Relaxed crystal structures

Cu(IO3)2 (P21/m), relaxed in r2SCAN+rVV10:
{"group": "P2_1/m", "cell": {"a": 4.943, "b": 6.276, "c": 8.157, "beta": 91.91}, "sites": [["Cu", "2a", 0, 0, 0], ["I", "2e", 0.027, 0.25, 0.6563], ["I", "2e", 0.4645, 0.25, 0.264], ["O", "2e", 0.1378, 0.25, 0.8805], ["O", "2e", 0.6994, 0.25, 0.1022], ["O", "4f", 0.2392, 0.0309, 0.1913], ["O", "4f", 0.2478, 0.0349, 0.5956]]}

GeO2 (P3221), relaxed in r2SCAN+rVV10:
{"group": "P3_221", "cell": {"a": 4.925, "c": 5.649}, "sites": [["Ge", "3a", 0.447, 0, "2/3"], ["O", "6c", 0.3921, 0.3086, 0.7535]]}

Cu(NO3)2 (P21/c), relaxed in r2SCAN+rVV10:
{"group": "P2_1/c", "cell": {"a": 3.633, "b": 7.875, "c": 7.493, "beta": 103.42}, "sites": [["Cu", "2a", 0, 0, 0], ["N", "4e", 0.1266, 0.2773, 0.2224], ["O", "4e", 0.2653, 0.1301, 0.2133], ["O", "4e", 0.2881, 0.3619, 0.3653], ["O", "4e", 0.8647, 0.3314, 0.1062]]}

Cu(NO3)2 (Cmce), relaxed in r2SCAN+rVV10:
{"group": "Cmce", "cell": {"a": 8.446, "b": 9.541, "c": 7.028}, "sites": [["Cu", "4a", 0, 0, 0], ["N", "8e", 0.25, 0.031, 0.25], ["O", "8e", 0.25, 0.9035, 0.25], ["O", "16g", 0.1536, 0.1031, 0.1512]]}

Cu(NO3)2 (C2/c), relaxed in r2SCAN+rVV10:
{"group": "C2/c", "cell": {"a": 9.959, "b": 7.556, "c": 7.973, "beta": 123.95}, "sites": [["Cu", "4c", 0.25, 0.25, 0], ["N", "8f", 0.2732, 0.5351, 0.2586], ["O", "8f", 0.3363, 0.453, 0.1808], ["O", "8f", 0.364, 0.653, 0.3875], ["O", "8f", 0.1367, 0.509, 0.2157]]}

Cu(NO3)2 (P-1), relaxed in r2SCAN+rVV10:
{"group": "P-1", "cell": {"a": 4.793, "b": 5.878, "c": 7.673, "alpha": 111.03, "beta": 95.77, "gamma": 93.42}, "sites": [["Cu", "1a", 0, 0, 0], ["Cu", "1g", 0, 0.5, 0.5], ["N", "2i", 0.0339, 0.2677, 0.7609], ["N", "2i", 0.5123, 0.244, 0.2545], ["O", "2i", 0.1812, 0.6454, 0.191], ["O", "2i", 0.1431, 0.2829, 0.6201], ["O", "2i", 0.1749, 0.1548, 0.8475], ["O", "2i", 0.3596, 0.7039, 0.5818], ["O", "2i", 0.2481, 0.1825, 0.2382], ["O", "2i", 0.6292, 0.2516, 0.1225]]}
